Relaxed surfaces of Zr4Cu2O (Fd-3m)

Miller indices refer to the conventional cell with roughly a = 12.3 Å. A slab's termination, or an adsorbate's site, needn't be the most stable one. Unless it was free, the lattice is the bulk crystal's, which may come from another functional.

A (111) slab (16 Cu, 8 O and 32 Zr atoms, net moment 11.5 μB), relaxed in r2SCAN with the first 21 atoms held:
56
Lattice="8.6766 0 0 -4.3383 7.5142 0 0 0 27.51" pbc="T T F"
Zr 0 0 11.45
Zr 4.338 0 11.45
Zr -2.169 3.757 11.45
O 2.169 3.757 11.45
Cu 6.507 1.252 12.335
Zr 0.585 2.843 12.813
Zr 3.753 2.843 12.813
Zr 2.169 5.586 12.813
Cu 2.169 0.417 12.926
Cu -0.724 5.427 12.926
Cu 5.062 5.427 12.926
Zr 4.923 0.338 14.584
Zr 8.091 0.338 14.584
Zr 6.507 3.081 14.584
O 0 2.505 14.992
O 4.338 2.505 14.992
Zr -2.169 6.262 14.992
O 2.169 6.262 14.992
Zr 2.169 1.928 15.4
Zr 0.585 4.672 15.4
Zr 3.753 4.672 15.4
Zr 6.507 1.252 7.719
Zr 0.572 2.835 7.686
Zr 3.766 2.835 7.686
Zr 2.169 5.601 7.686
O 2.169 1.258 7.9
O 0.005 5.006 7.9
O 4.333 5.006 7.9
Zr -2.169 4.448 8.271
Zr -3.74 7.168 8.271
Zr -0.599 7.168 8.271
Cu -0.805 2.04 9.922
Cu 5.144 2.04 9.922
Cu 2.169 7.192 9.922
Zr 2.169 1.907 10.122
Zr 0.567 4.682 10.122
Zr 3.772 4.682 10.122
Cu -2.169 6.262 10.489
Cu -2.169 4.476 16.933
Cu -3.716 7.155 16.933
Cu -0.622 7.155 16.933
Zr -0.565 2.178 17.237
Zr 4.903 2.178 17.237
Zr 2.169 6.914 17.237
Cu 2.169 3.757 17.626
Zr 2.169 1.066 18.5
Zr -0.162 5.103 18.5
Zr 4.5 5.103 18.5
O 6.507 1.252 18.599
Cu 0.841 2.99 19.793
Cu 3.497 2.99 19.793
Cu 2.169 5.29 19.793
Zr 4.882 0.314 19.885
Zr 8.133 0.314 19.885
Zr 6.507 3.129 19.885
Cu -2.169 6.262 19.937

A (110) slab (24 Cu, 12 O and 48 Zr atoms, net moment 0.5 μB), relaxed in r2SCAN with the first 28 atoms held:
84
Lattice="8.6766 0 0 0 12.2706 0 0 0 26.5694" pbc="T T F"
Zr 0 0 11.838
Zr 4.338 0 11.838
Zr 6.507 2.361 11.838
Cu 0.724 2.556 11.838
Cu 3.615 2.556 11.838
Zr 2.169 5.429 11.838
O 0 6.135 11.838
O 4.338 6.135 11.838
Zr 6.507 6.842 11.838
Cu 5.062 9.715 11.838
Cu 7.953 9.715 11.838
Zr 2.169 9.909 11.838
Cu 2.169 0.512 13.284
Cu 6.507 11.759 13.284
Zr 4.923 4.601 13.422
Zr 8.091 4.601 13.422
Zr 0.585 7.669 13.422
Zr 3.753 7.669 13.422
Zr 2.169 3.068 14.007
O 6.507 3.068 14.007
O 2.169 9.203 14.007
Zr 6.507 9.203 14.007
Zr 4.923 1.534 14.593
Zr 8.091 1.534 14.593
Zr 0.585 10.737 14.593
Zr 3.753 10.737 14.593
Cu 2.169 5.624 14.731
Cu 6.507 6.647 14.731
Zr 2.169 0.671 7.545
Zr 6.507 11.6 7.545
O 0 0 7.65
O 4.338 0 7.65
Cu 0.835 3.555 7.602
Cu 3.504 3.555 7.602
Zr 6.507 3.869 7.58
Zr 0 6.135 7.59
Zr 4.338 6.135 7.59
Zr 2.169 8.402 7.58
Cu 5.173 8.716 7.602
Cu 7.842 8.716 7.602
Zr 4.921 1.553 9.011
Zr 8.094 1.553 9.011
Cu 2.169 5.59 8.998
Cu 6.507 6.68 8.998
Zr 0.583 10.717 9.011
Zr 3.755 10.717 9.011
Zr 2.169 2.973 9.684
O 6.507 3.108 9.657
O 2.169 9.163 9.657
Zr 6.507 9.297 9.684
Zr 4.911 4.61 10.243
Zr 8.104 4.61 10.243
Zr 0.573 7.66 10.243
Zr 3.766 7.66 10.243
Cu 2.169 0.411 10.356
Cu 6.507 11.859 10.356
Zr 0 6.135 16.14
Zr 4.338 6.135 16.14
O 0 0 16.195
O 4.338 0 16.195
Zr 2.169 0.694 16.194
Cu 0.776 3.559 16.221
Cu 3.562 3.559 16.221
Zr 6.507 3.784 16.164
Zr 2.169 8.487 16.164
Cu 5.114 8.712 16.221
Cu 7.901 8.712 16.221
Zr 6.507 11.577 16.194
Cu 2.169 5.627 17.662
Cu 6.507 6.643 17.662
Zr 4.903 1.596 17.778
Zr 8.112 1.596 17.778
Zr 0.565 10.674 17.778
Zr 3.774 10.674 17.778
O 6.507 3.092 18.36
O 2.169 9.178 18.36
Zr 2.169 3.116 18.465
Zr 6.507 9.155 18.465
Cu 2.169 0.48 18.734
Cu 6.507 11.79 18.734
Zr 4.885 4.643 18.752
Zr 8.13 4.643 18.752
Zr 0.547 7.627 18.752
Zr 3.791 7.627 18.752

A (511) slab (40 Cu, 20 O and 80 Zr atoms, net moment 18.8 μB), relaxed in r2SCAN with the first 46 atoms held:
140
Lattice="8.6766 0 0 -4.3383 22.5425 0 0 0 26.5124" pbc="T T F"
Zr 2.169 0.643 11.131
Cu -0.724 5.149 11.14
Cu 5.062 5.149 11.14
Cu -2.169 12.663 11.141
Zr -3.753 20.31 11.178
Zr -0.585 20.31 11.178
Zr 2.169 18.56 11.543
Zr 0.585 11.126 11.768
Zr 3.753 11.126 11.768
Cu -2.169 15.445 11.928
O 2.169 7.097 12.223
Zr 6.507 7.097 12.223
O 0 18.368 12.223
O 4.338 18.368 12.223
Cu 2.169 21.291 12.518
Zr 0.585 3.068 12.677
Zr 3.753 3.068 12.677
Zr -2.169 18.176 12.903
Cu 6.507 1.53 13.305
Cu -0.724 9.045 13.306
Cu 5.062 9.045 13.306
Zr 2.169 13.551 13.314
Zr 0.585 16.426 13.268
Zr 3.753 16.426 13.268
Zr 0 0 13.404
Zr 4.338 0 13.404
Zr -2.169 11.271 13.404
O 2.169 11.271 13.404
Zr 0.585 6.116 13.54
Zr 3.753 6.116 13.54
Zr 2.169 8.992 13.493
Cu -0.724 13.498 13.502
Cu 5.062 13.498 13.502
Cu -2.169 21.012 13.503
Zr 6.507 4.367 13.905
Zr 0.585 19.475 14.13
Zr 3.753 19.475 14.13
Cu 2.169 1.252 14.289
O 0 4.175 14.584
O 4.338 4.175 14.584
Zr -2.169 15.446 14.584
O 2.169 15.446 14.584
Cu 6.507 7.097 14.879
Zr 0.585 11.417 15.039
Zr 3.753 11.417 15.039
Zr 2.169 3.982 15.264
Zr 2.169 12.742 7.575
O -0.129 1.474 7.844
O 4.468 1.474 7.844
O -2.169 13.006 7.867
Zr -0.548 8.951 8.021
Zr 4.886 8.951 8.021
Cu 2.169 4.787 8.228
Zr 6.507 1.592 8.297
Zr -3.75 22.24 8.567
Zr -0.588 22.24 8.567
Zr -0.079 6.001 8.654
Zr 4.417 6.001 8.654
Cu 2.169 7.48 8.656
Cu 0.882 14.808 8.717
Cu 3.456 14.808 8.717
Zr 2.169 17.174 8.663
Zr -2.169 19.258 8.689
Zr -0.6 12.011 8.766
Zr 4.939 12.011 8.766
Zr -2.169 14.883 8.767
O -2.169 17.095 8.883
Cu 0.6 19.386 8.947
Cu 3.739 19.386 8.947
Cu 6.507 4.367 9.025
Zr 2.169 10.213 9.231
Zr 0.581 2.758 9.334
Zr 3.757 2.758 9.334
Cu 6.507 7.224 9.589
Zr 2.169 21.315 9.821
O -0.019 10.048 9.873
O 4.357 10.048 9.873
O -2.169 21.243 9.873
Cu 2.169 12.907 10.141
Zr -0.534 17.195 10.31
Zr 4.872 17.195 10.31
Zr 6.507 9.893 10.556
Zr 2.169 5.215 10.907
Zr 0.559 8.086 10.913
Zr 3.78 8.086 10.913
Cu 2.169 15.8 10.91
Cu 5.056 0.673 10.964
Cu 7.959 0.673 10.964
O 2.169 2.927 11.03
Zr 6.507 2.897 11.087
Zr 0.003 14.191 11.055
Zr 4.335 14.191 11.055
Zr 4.922 2.203 15.601
Zr 8.093 2.203 15.601
Zr 0.029 8.382 15.743
Zr 4.309 8.382 15.743
Cu 6.507 9.862 15.669
Zr -2.169 19.56 15.672
Zr 2.169 21.887 15.665
Cu -0.632 17.318 15.753
Cu 4.971 17.318 15.753
O 2.169 19.637 15.773
Cu -3.602 21.816 15.834
Cu -0.736 21.816 15.834
Cu 2.169 6.735 15.862
Zr 0.561 14.476 15.903
Zr 3.777 14.476 15.903
Zr 2.169 17.347 15.957
Zr -2.169 12.686 16.222
Zr -0.537 5.33 16.491
Zr 4.875 5.33 16.491
O 6.507 1.247 16.914
Cu 2.169 9.66 16.925
O -0.042 12.512 16.917
O 4.381 12.512 16.917
Zr 2.169 1.145 17.007
Cu -2.169 15.422 17.242
Zr 0.505 19.786 17.383
Zr 3.833 19.786 17.383
Zr 2.169 12.323 17.527
Cu 0.651 3.147 17.819
Cu 3.687 3.147 17.819
Cu -2.169 18.085 17.771
O 6.507 5.407 17.907
Zr 6.507 7.605 17.947
Zr -0.605 10.497 17.919
Zr 4.943 10.497 17.919
Zr 6.507 3.22 18.07
Zr 2.169 5.359 18.102
Cu 0.839 7.742 18.057
Cu 3.5 7.742 18.057
Zr 4.892 0.258 18.178
Zr 8.123 0.258 18.178
Cu 2.169 15.009 18.161
Zr -0.017 16.562 18.243
Zr 4.355 16.562 18.243
Zr -2.169 20.786 18.455
Zr -0.601 13.603 18.748
Zr 4.939 13.603 18.748
Cu 2.169 17.981 18.682

A (211) slab (40 Cu, 20 O and 80 Zr atoms, net moment 18.1 μB), relaxed in r2SCAN with the first 52 atoms held:
140
Lattice="8.6766 0 0 0 21.2532 0 0 0 27.5236" pbc="T T F"
Zr 4.923 1.363 11.595
Zr 8.091 1.363 11.595
Zr 4.923 17.303 11.595
Zr 8.091 17.303 11.595
Cu 5.062 8.56 11.675
Cu 7.953 8.56 11.675
Cu 2.169 15.644 11.674
Zr 2.169 3.134 11.834
Zr 2.169 8.448 11.834
Zr 2.169 0 12.509
O 6.507 0 12.509
Cu 6.507 6.2 12.509
O 2.169 10.627 12.509
Zr 6.507 10.627 12.509
Cu 6.507 15.054 12.509
Zr 2.169 12.805 13.185
Zr 2.169 18.119 13.185
Cu 2.169 5.609 13.345
Cu 5.062 12.693 13.344
Cu 7.953 12.693 13.344
Zr 4.923 3.95 13.424
Zr 8.091 3.95 13.424
Zr 4.923 19.89 13.424
Zr 8.091 19.89 13.424
Zr 0 7.084 13.762
Zr 4.338 7.084 13.762
O 0 17.711 13.762
O 4.338 17.711 13.762
Zr 0.585 10.219 14.1
Zr 3.753 10.219 14.1
Zr 0.585 15.532 14.1
Zr 3.753 15.532 14.1
Cu 0.724 1.476 14.18
Cu 3.615 1.476 14.18
Cu 6.507 8.56 14.179
Zr 6.507 1.363 14.338
Zr 6.507 17.303 14.338
Zr 2.169 3.542 15.014
O 6.507 3.542 15.014
Cu 2.169 7.969 15.014
O 2.169 14.169 15.014
Zr 6.507 14.169 15.014
Cu 2.169 20.368 15.014
Zr 6.507 5.721 15.69
Zr 6.507 11.034 15.69
Cu 0.724 5.609 15.849
Cu 3.615 5.609 15.849
Cu 6.507 19.778 15.85
Zr 0.585 12.805 15.929
Zr 3.753 12.805 15.929
Zr 0.585 18.119 15.929
Zr 3.753 18.119 15.929
Zr 2.169 14.04 7.584
Cu 6.507 7.714 7.652
O 2.169 3.741 7.807
Zr 2.169 5.709 8.257
Zr 2.169 11.098 8.278
Cu 5.041 5.683 8.515
Cu 7.974 5.683 8.515
Zr 4.876 12.801 8.467
Zr 8.138 12.801 8.467
Zr 4.85 18.183 8.526
Zr 8.165 18.183 8.526
O 0.022 10.642 8.744
O 4.316 10.642 8.744
Cu 2.169 19.914 8.69
Zr 4.533 21.231 8.783
Zr 8.482 21.231 8.783
Zr 0.633 3.065 9.102
Zr 3.705 3.065 9.102
Zr 0.546 8.484 9.106
Zr 3.792 8.484 9.106
Zr 6.507 10.207 9.215
Cu 0.714 15.587 9.174
Cu 3.625 15.587 9.174
Cu 6.507 1.677 9.357
Zr 6.507 15.514 9.367
Cu 2.169 0.835 9.947
O 2.169 7.137 9.985
Cu 2.169 13.301 10.035
Zr 2.169 17.709 10.037
O 6.507 17.744 9.996
Zr 6.507 7.179 10.056
Zr 6.507 4.024 10.57
Zr 6.507 19.889 10.683
Cu 6.507 12.654 10.777
Cu 0.682 19.809 10.838
Cu 3.657 19.809 10.838
Zr 0.587 5.725 10.898
Zr 3.751 5.725 10.898
Zr 0.571 11.031 10.936
Zr 3.767 11.031 10.936
O 0.011 3.541 11.222
O 4.327 3.541 11.222
Zr 4.35 14.149 11.267
Zr 8.665 14.149 11.267
Zr 4.343 0.033 16.29
Zr 8.672 0.033 16.29
O 4.345 10.617 16.281
O 8.67 10.617 16.281
Zr 4.901 3.137 16.568
Zr 8.114 3.137 16.568
Zr 4.946 8.433 16.567
Zr 8.068 8.433 16.567
Cu 2.169 1.544 16.707
Cu 4.986 15.573 16.702
Cu 8.029 15.573 16.702
Zr 2.169 10.172 16.837
Zr 2.169 15.52 16.87
Zr 6.507 17.674 17.42
Zr 2.169 7.077 17.489
O 6.507 7.087 17.505
O 2.169 17.7 17.524
Cu 6.507 13.319 17.601
Cu 6.507 0.761 17.793
Zr 2.169 4.009 18.288
Cu 2.169 12.552 18.269
Cu 5.146 19.844 18.291
Cu 7.869 19.844 18.291
Zr 2.169 19.921 18.264
Zr 4.879 5.744 18.407
Zr 8.136 5.744 18.407
Zr 4.865 11.082 18.436
Zr 8.15 11.082 18.436
O 0 3.576 18.759
O 4.338 3.576 18.759
Zr 0.183 14.155 18.814
Zr 4.156 14.155 18.814
Cu 6.507 15.513 18.837
Zr 0.597 1.385 19.037
Zr 3.741 1.385 19.037
Zr 0.5 17.219 18.983
Zr 3.838 17.219 18.983
Zr 6.507 3.132 19.098
Cu 0.567 8.518 19.104
Cu 3.771 8.518 19.104
Zr 6.507 8.532 19.265
O 2.169 0.228 19.702
Cu 2.169 6.602 19.892
Zr 2.169 10.501 19.857

A (211) slab (40 Cu, 20 O and 80 Zr atoms, net moment 11.9 μB), relaxed in r2SCAN with the first 47 atoms held:
140
Lattice="8.6766 0 0 0 21.2532 0 0 0 26.8479" pbc="T T F"
O 0 3.542 11.257
O 4.338 3.542 11.257
Zr 0 14.169 11.257
Zr 4.338 14.169 11.257
Zr 4.923 1.363 11.595
Zr 8.091 1.363 11.595
Zr 4.923 17.303 11.595
Zr 8.091 17.303 11.595
Cu 5.062 8.56 11.675
Cu 7.953 8.56 11.675
Cu 2.169 15.644 11.674
Zr 2.169 3.134 11.834
Zr 2.169 8.448 11.834
Zr 2.169 0 12.509
O 6.507 0 12.509
Cu 6.507 6.2 12.509
O 2.169 10.627 12.509
Zr 6.507 10.627 12.509
Cu 6.507 15.054 12.509
Zr 2.169 12.805 13.185
Zr 2.169 18.119 13.185
Cu 2.169 5.609 13.345
Cu 5.062 12.693 13.344
Cu 7.953 12.693 13.344
Zr 4.923 3.95 13.424
Zr 8.091 3.95 13.424
Zr 4.923 19.89 13.424
Zr 8.091 19.89 13.424
Zr 0 7.084 13.762
Zr 4.338 7.084 13.762
O 0 17.711 13.762
O 4.338 17.711 13.762
Zr 0.585 10.219 14.1
Zr 3.753 10.219 14.1
Zr 0.585 15.532 14.1
Zr 3.753 15.532 14.1
Cu 0.724 1.476 14.18
Cu 3.615 1.476 14.18
Cu 6.507 8.56 14.179
Zr 6.507 1.363 14.338
Zr 6.507 17.303 14.338
Zr 2.169 3.542 15.014
O 6.507 3.542 15.014
Cu 2.169 7.969 15.014
O 2.169 14.169 15.014
Zr 6.507 14.169 15.014
Cu 2.169 20.368 15.014
Zr 2.169 14.008 7.577
Cu 6.507 7.685 7.655
Zr 6.507 3.534 7.771
O 2.169 3.756 7.815
O 6.507 13.939 7.79
Cu 6.507 20.092 7.857
Zr 2.169 5.725 8.233
Zr 2.169 11.096 8.254
Cu 5.032 5.715 8.449
Cu 7.983 5.715 8.449
Zr 4.913 12.808 8.437
Zr 8.102 12.808 8.437
Zr 4.801 18.088 8.528
Zr 8.214 18.088 8.528
Zr 4.347 0.073 8.699
Zr 8.668 0.073 8.699
O 0.027 10.648 8.749
O 4.312 10.648 8.749
Cu 2.169 19.868 8.722
Zr 0.6 3.143 9.076
Zr 3.739 3.143 9.076
Zr 0.541 8.487 9.114
Zr 3.797 8.487 9.114
Cu 6.507 1.449 9.244
Zr 6.507 10.198 9.25
Zr 6.507 15.5 9.205
Cu 0.814 15.599 9.194
Cu 3.525 15.599 9.194
Cu 2.169 0.863 9.993
O 2.169 7.143 9.979
Cu 2.169 13.287 10.028
O 6.507 17.692 9.996
Zr 6.507 7.156 10.054
Zr 2.169 17.74 10.112
Zr 6.507 19.89 10.614
Zr 6.507 3.984 10.683
Cu 6.507 12.64 10.827
Cu 0.635 19.846 10.828
Cu 3.704 19.846 10.828
Zr 0.609 5.735 10.903
Zr 3.729 5.735 10.903
Zr 0.575 11.037 10.939
Zr 3.764 11.037 10.939
Zr 6.507 5.705 15.71
Zr 6.507 11.028 15.705
Cu 6.507 19.774 15.76
Cu 0.742 5.632 15.855
Cu 3.596 5.632 15.855
Zr 0.569 12.808 15.93
Zr 3.769 12.808 15.93
Zr 0.589 18.145 15.945
Zr 3.749 18.145 15.945
Zr 4.367 0.031 16.28
Zr 8.648 0.031 16.28
O 4.351 10.626 16.272
O 8.664 10.626 16.272
Zr 4.886 3.135 16.554
Zr 8.129 3.135 16.554
Zr 4.912 8.442 16.565
Zr 8.103 8.442 16.565
Cu 2.169 1.518 16.715
Cu 5.015 15.62 16.686
Cu 8 15.62 16.686
Zr 2.169 15.54 16.846
Zr 2.169 10.15 16.894
Zr 6.507 17.742 17.449
O 6.507 7.11 17.483
O 2.169 17.699 17.534
Zr 2.169 7.017 17.598
Cu 6.507 13.321 17.598
Cu 6.507 0.772 17.826
Zr 2.169 19.94 18.122
Cu 2.169 12.526 18.159
Zr 2.169 3.999 18.257
Zr 4.912 5.739 18.385
Zr 8.103 5.739 18.385
Zr 4.89 11.131 18.415
Zr 8.125 11.131 18.415
Cu 5.102 19.894 18.364
Cu 7.913 19.894 18.364
O 0.03 3.594 18.77
O 4.308 3.594 18.77
Zr 0.194 14.218 18.773
Zr 4.145 14.218 18.773
Cu 6.507 15.536 18.811
Zr 0.585 1.403 18.975
Zr 3.754 1.403 18.975
Zr 6.507 3.189 19.026
Cu 0.619 8.685 18.968
Cu 3.719 8.685 18.968
Zr 0.504 17.234 18.996
Zr 3.835 17.234 18.996
Zr 6.507 8.583 19.207

A (221) slab (40 Cu, 20 O and 80 Zr atoms, net moment 21.3 μB), relaxed in r2SCAN with the first 54 atoms held:
140
Lattice="8.6766 0 0 0 26.0298 0 0 0 25.4356" pbc="T T F"
Zr 2.169 19.58 10.844
Cu 2.169 14.462 11.12
Zr 6.507 5.004 11.395
Cu 0.724 4.821 11.46
Cu 3.615 4.821 11.46
Cu 6.507 13.497 11.461
O 2.169 10.846 11.631
Zr 6.507 10.846 11.631
Zr 0.585 22.219 11.59
Zr 3.753 22.219 11.59
O 2.169 23.861 11.631
Zr 6.507 23.861 11.631
Zr 0.585 25.502 11.671
Zr 3.753 25.502 11.671
Cu 6.507 8.195 11.8
Cu 0.724 16.871 11.801
Cu 3.615 16.871 11.801
Zr 6.507 16.687 11.866
Cu 2.169 7.23 12.141
Zr 2.169 2.112 12.418
Zr 4.923 19.327 12.613
Zr 8.091 19.327 12.613
O 0 1.446 12.653
O 4.338 1.446 12.653
Zr 0.585 9.595 12.694
Zr 3.753 9.595 12.694
Zr 0 14.461 12.653
Zr 4.338 14.461 12.653
Zr 6.507 0.78 12.889
Cu 6.507 21.692 13.165
Zr 2.169 12.235 13.44
Cu 5.062 12.051 13.505
Cu 7.953 12.051 13.505
Cu 2.169 20.727 13.506
Zr 4.923 3.42 13.635
Zr 8.091 3.42 13.635
Zr 2.169 5.061 13.676
O 6.507 5.061 13.676
Zr 4.923 6.703 13.716
Zr 8.091 6.703 13.716
Zr 2.169 18.076 13.676
O 6.507 18.076 13.676
Cu 2.169 15.425 13.845
Cu 5.062 24.101 13.846
Cu 7.953 24.101 13.846
Zr 2.169 23.918 13.911
Cu 6.507 14.46 14.187
Zr 6.507 9.342 14.463
Zr 0.585 0.528 14.658
Zr 3.753 0.528 14.658
O 0 8.677 14.698
O 4.338 8.677 14.698
Zr 0 21.691 14.698
Zr 4.338 21.691 14.698
Zr 6.507 9.698 7.406
O 2.169 9.503 7.535
Zr 0.487 8.03 7.599
Zr 3.852 8.03 7.599
Zr 0.595 11.127 7.71
Zr 3.744 11.127 7.71
Zr 6.507 2.228 7.85
Cu 0.67 2.389 7.994
Cu 3.669 2.389 7.994
Cu 2.169 19.09 8.339
Zr 2.169 13.703 8.462
Zr 4.973 4.941 8.583
Zr 8.042 4.941 8.583
O 4.339 13.086 8.583
O 8.676 13.086 8.583
Zr 4.343 25.938 8.622
Zr 8.672 25.938 8.622
Zr 0.553 21.336 8.712
Zr 3.785 21.336 8.712
Zr 6.507 12.416 8.776
Cu 6.507 7.402 8.875
Cu 2.169 6.401 8.995
Cu 5.186 23.527 9.396
Cu 7.828 23.527 9.396
Zr 2.169 23.822 9.363
Zr 4.93 15.017 9.543
Zr 8.085 15.017 9.543
Zr 2.169 16.609 9.499
O 6.507 16.678 9.547
O 6.507 3.621 9.603
Zr 2.169 3.772 9.58
Cu 2.169 1.027 9.742
Cu 5.119 9.663 9.7
Cu 7.895 9.663 9.7
Zr 4.904 18.259 9.661
Zr 8.11 18.259 9.661
Zr 2.169 9.462 9.855
Cu 6.507 0.025 10.115
Zr 6.507 20.895 10.418
Zr 0.014 7.222 10.537
Zr 4.324 7.222 10.537
Zr 4.892 2.362 10.592
Zr 8.123 2.362 10.592
Zr 0.564 12.106 10.612
Zr 3.775 12.106 10.612
O 0.022 20.253 10.619
O 4.317 20.253 10.619
Zr 4.889 16.898 14.749
Zr 8.125 16.898 14.749
Zr 2.169 8.017 14.91
Cu 2.169 2.832 15.156
Zr 6.507 19.553 15.441
Cu 6.507 1.874 15.465
Zr 0.566 10.71 15.649
Zr 3.772 10.71 15.649
Cu 0.892 19.293 15.588
Cu 3.446 19.293 15.588
Zr 6.507 25.26 15.635
O 2.169 12.293 15.742
Zr 0.583 13.93 15.732
Zr 3.756 13.93 15.732
O 2.169 25.277 15.738
Zr 6.507 12.441 15.836
Cu 6.507 22.655 15.784
Cu 0.714 5.288 15.886
Cu 3.624 5.288 15.886
Zr 6.507 5.16 15.986
Cu 2.169 21.548 16.174
Zr 2.169 16.548 16.426
O 0.04 15.822 16.597
O 4.298 15.822 16.597
Zr 4.453 2.856 16.701
Zr 8.562 2.856 16.701
Zr 4.898 7.731 16.685
Zr 8.117 7.731 16.685
Zr 0.56 24.003 16.698
Zr 3.779 24.003 16.698
Zr 6.507 15.394 16.782
Cu 6.507 10.025 16.917
Cu 2.169 9.028 17.256
Cu 5.118 0.398 17.444
Cu 7.897 0.398 17.444
Zr 2.169 0.787 17.406
Cu 2.169 3.836 17.426
O 6.507 6.709 17.439
Zr 2.169 6.437 17.713

A (311) slab (24 Cu, 12 O and 48 Zr atoms, net moment 4.9 μB), relaxed in r2SCAN with the first 28 atoms held:
84
Lattice="8.6766 0 0 -4.3383 14.3885 0 0 0 25.2329" pbc="T T F"
Zr 0.585 10.994 11.2
Zr 3.753 10.994 11.2
Cu 2.169 6.323 11.259
Zr 2.169 0.654 11.413
O 6.507 0.654 11.413
Zr 0 7.848 11.413
Zr 4.338 7.848 11.413
Zr -0.585 4.703 11.626
Zr 4.923 4.703 11.626
Cu -2.169 9.374 11.566
Cu 2.169 8.938 12.492
Zr -2.169 12.074 12.624
Zr 0.585 13.859 12.551
Zr 3.753 13.859 12.551
Cu 0.724 2.398 12.8
Cu 3.615 2.398 12.8
Zr 6.507 2.315 12.976
Zr 2.169 4.578 13.263
O 6.507 4.578 13.263
O 0 11.772 13.263
O 4.338 11.772 13.263
Zr 6.507 6.841 13.549
Cu 0.724 6.758 13.725
Cu 3.615 6.758 13.725
Zr 2.169 11.471 13.901
Cu 2.169 0.219 14.033
Zr -0.585 9.686 13.974
Zr 4.923 9.686 13.974
Zr 0.572 3.08 7.609
Zr 3.766 3.08 7.609
Zr 4.542 0.03 7.748
Zr 8.473 0.03 7.748
Zr 6.507 7.053 7.745
Cu -2.169 13.105 7.886
Cu 6.507 1.799 7.986
O 2.169 7.107 8.032
Zr 0.509 11.271 8.043
Zr 3.829 11.271 8.043
Cu 2.169 1.088 8.736
Zr 0.597 6.026 8.795
Zr 3.741 6.026 8.795
Zr 6.507 4.278 8.964
Zr 2.169 8.845 9.144
Cu -0.798 8.891 9.109
Cu 5.137 8.891 9.109
O 0.022 3.938 9.584
O 4.316 3.938 9.584
Zr -2.169 11.162 9.609
O 2.169 11.152 9.562
Zr 2.169 13.384 9.848
Cu -3.674 13.355 10.013
Cu -0.664 13.355 10.013
Zr 2.169 3.66 10.226
Zr 4.906 1.839 10.292
Zr 8.108 1.839 10.292
Cu 6.507 6.789 10.293
Zr -0.554 4.454 14.847
Zr 4.892 4.454 14.847
Cu 2.169 14.078 14.936
Zr -0.027 1.341 15.089
Zr 4.366 1.341 15.089
O -2.169 8.519 15.149
Zr 2.169 8.467 15.075
Cu 2.169 2.861 15.264
Zr -0.533 12.593 15.34
Zr 4.871 12.593 15.34
Zr -0.533 7.357 16.246
Zr 4.871 7.357 16.246
Zr 2.169 5.611 16.406
Cu 0.637 10.16 16.411
Cu 3.701 10.16 16.411
Cu 6.507 2.407 16.468
Zr -2.169 10.301 16.594
O -2.169 12.487 16.749
O 0.006 5.256 16.94
O 4.332 5.256 16.94
Zr 2.169 12.321 16.916
Zr 2.169 0.25 17.114
Cu 5.189 0.325 17.261
Cu 7.826 0.325 17.261
Zr 6.507 4.942 17.297
Zr 0.591 3.118 17.502
Zr 3.747 3.118 17.502
Cu 2.169 8.42 17.533

A (331) slab (32 Cu, 16 O and 64 Zr atoms, net moment 12.7 μB), relaxed in r2SCAN with the first 44 atoms held:
112
Lattice="8.6766 0 0 4.3383 18.9102 0 0 0 26.2614" pbc="T T F"
Zr 6.507 16.232 11.299
Cu 9.4 16.422 11.254
Cu 12.291 16.422 11.254
Zr 3.753 9.092 11.355
Zr 9.262 9.092 11.355
Zr 4.923 2.852 11.623
Zr 8.091 2.852 11.623
Zr 2.169 4.479 11.841
O 6.507 4.479 11.841
Zr 4.338 13.934 11.841
Zr 8.677 13.934 11.841
Zr 4.923 6.106 12.058
Zr 8.091 6.106 12.058
Zr 4.923 18.776 12.327
Zr 8.091 18.776 12.327
Cu 5.062 11.446 12.427
Cu 7.953 11.446 12.427
Zr 10.846 11.635 12.382
Cu 2.169 2.157 13.131
Zr 6.507 8.65 13.086
Cu 10.846 14.764 13.13
O 4.338 7.962 13.248
O 8.677 7.962 13.248
O 6.507 17.417 13.248
Zr 10.846 17.417 13.248
Cu 6.507 1.161 13.366
Zr 2.169 7.275 13.41
Cu 6.507 13.767 13.365
Zr 6.507 4.289 14.114
Cu 3.615 4.478 14.069
Cu 9.4 4.478 14.069
Zr 4.923 16.059 14.17
Zr 8.091 16.059 14.17
Zr 3.753 9.818 14.438
Zr 9.262 9.818 14.438
Zr 4.338 1.991 14.656
Zr 8.677 1.991 14.656
Zr 6.507 11.446 14.656
O 10.846 11.446 14.656
Zr 3.753 13.073 14.873
Zr 9.262 13.073 14.873
Zr 4.923 6.833 15.142
Zr 8.091 6.833 15.142
Zr 6.507 18.602 15.197
Zr 2.169 3.549 7.678
Cu 2.17 0.922 7.856
O 6.507 3.251 7.924
Zr 6.507 12.155 7.88
O 4.621 12.967 7.861
O 8.394 12.967 7.862
Cu 10.846 18.823 8.069
Cu 2.17 6.102 8.248
Zr 4.894 2.155 8.56
Zr 8.122 2.155 8.561
Zr 2.17 9.09 8.581
Cu 5.167 9.547 8.564
Cu 7.85 9.547 8.566
Zr 4.929 14.752 8.834
Zr 8.086 14.752 8.834
O 6.508 16.394 9.016
Zr 10.846 16.398 9.024
Zr 4.462 7.016 9.076
Zr 8.552 7.014 9.071
Zr 4.899 17.972 9.257
Zr 8.117 17.972 9.258
Zr 3.731 11.835 9.416
Zr 9.284 11.835 9.416
Zr 6.508 4.629 9.533
Cu 3.625 4.497 9.623
Cu 9.39 4.498 9.622
Zr 2.17 1.673 10.285
Cu 10.846 14.077 10.302
O 4.342 0.983 10.428
O 8.674 0.983 10.428
Cu 6.509 7.864 10.417
O 10.846 10.424 10.422
Zr 6.507 10.54 10.474
Zr 6.508 0.297 10.603
Cu 2.168 6.854 10.609
Cu 6.507 13.198 10.574
Cu 9.472 18.403 15.309
Cu 12.221 18.403 15.311
Cu 2.168 2.785 15.897
Cu 6.511 9.116 15.926
Zr 10.845 15.618 15.866
Zr 2.169 5.496 15.982
O 6.513 5.494 16.044
O 4.315 14.916 16.05
O 8.699 14.92 16.051
Cu 2.169 8.172 16.212
Zr 6.509 14.248 16.181
Cu 6.502 1.783 16.3
Zr 8.119 4.064 16.938
Zr 10.845 11.262 16.917
Cu 5.168 11.485 16.9
Cu 7.85 11.476 16.901
Zr 4.892 4.056 16.954
Zr 4.9 16.783 17.217
Zr 8.116 16.798 17.213
Zr 4.381 8.968 17.433
Zr 8.634 8.962 17.442
O 6.499 18.368 17.496
Zr 0.585 1.058 17.604
Zr 3.756 1.068 17.618
Zr 10.855 18.372 17.617
Zr 3.781 13.622 17.829
Zr 9.224 13.62 17.829
Cu 3.613 6.4 17.9
Cu 9.397 6.391 17.904
Zr 6.505 6.645 17.936
Zr 2.176 3.676 18.387
Cu 10.84 15.796 18.427
